Relaxed point defects in Ge2AsTe6 (C2/c)

Each is one defect in a periodic cell, named by the atoms that it adds and removes. Nearby atoms may have rearranged, and its site needn't be the most stable one. Unless it was free, the lattice is the bulk crystal's, which may come from another functional.

One interstitial As atom (As9Ge16Te48), relaxed in r2SCAN+rVV10 with the lattice free:
73
Lattice="3.4242 -11.4282 -6.2858 -6.9927 -0.1761 12.8041 -21.0543 22.7671 12.5156" pbc="T T T"
Te -0.101 -6.903 -3.529
Te -1.825 -4.657 -0.453
Te -0.935 -1.061 -0.149
Te -5.391 -1.166 0.421
As -0.722 -6.565 1.303
Ge -5.684 -4.241 2.511
Te -3.305 -3.129 2.713
Te -3.359 -7.031 2.858
Te -2.671 0.993 3.118
Te -7.843 4.62 3.267
Ge -4.937 -0.816 3.487
Te -7.051 1.103 3.705
Te -7.193 -2.541 3.772
As -9.799 0.793 4.949
Te -5.168 3.071 5.808
Te -12.234 8.866 5.831
Te -5.385 -4.835 5.997
Ge -7.381 4.74 6.048
Te -11.443 4.6 6.057
Te -5.196 -8.589 6.151
Te -4.495 -1.055 6.243
Te -9.633 6.798 6.235
Ge -14.542 10.403 6.175
Ge -13.64 6.565 6.553
Ge -6.71 0.793 6.683
Te -8.788 -1.2 6.864
Te -8.939 2.505 6.915
As -11.449 10.567 7.932
Te -14.08 10.171 9.042
Te -13.883 13.834 8.967
Te -6.913 -3.351 9.062
Te -13.183 6.46 9.297
Ge -16.171 12.257 9.316
Ge -9.176 -5.07 9.435
Te -6.239 0.867 9.477
Ge -15.3 16.125 9.545
Te -11.783 3.976 9.686
Te -18.416 10.305 9.689
Ge -8.391 -1.085 9.818
Te -17.64 14.575 9.89
Te -10.686 -2.747 10.094
As -9.107 5.135 10.086
Te -10.588 0.952 10.162
As -20.039 18.026 10.817
As -13.274 0.565 11.287
Te -15.657 8.763 12.23
Te -15.79 12.473 12.264
Te -14.989 4.473 12.468
Ge -18.008 10.316 12.517
Ge -17.134 6.501 12.843
Ge -10.976 4.413 12.884
Te -13.048 6.424 12.875
Te -20.237 12.274 12.928
Te -19.282 15.871 12.935
Ge -10.193 0.642 13.121
Te -19.407 19.538 13.055
Te -12.495 2.224 13.46
As -14.964 10.382 14.38
Te -17.477 13.718 15.341
Te -17.512 10.102 15.476
Te -16.681 6.504 15.676
Ge -19.92 12.108 15.808
Ge -18.949 16.012 15.944
Te -21.958 10.191 16.066
Te -21.047 18.157 16.235
Te -21.221 14.455 16.286
As -23.558 17.841 17.309
Te -19.308 12.301 18.672
Te -23.696 12.157 19.272
Te -22.845 15.784 19.367
Te -22.895 19.479 19.474
As -25.337 15.98 20.541
Te -24.511 18.093 22.595
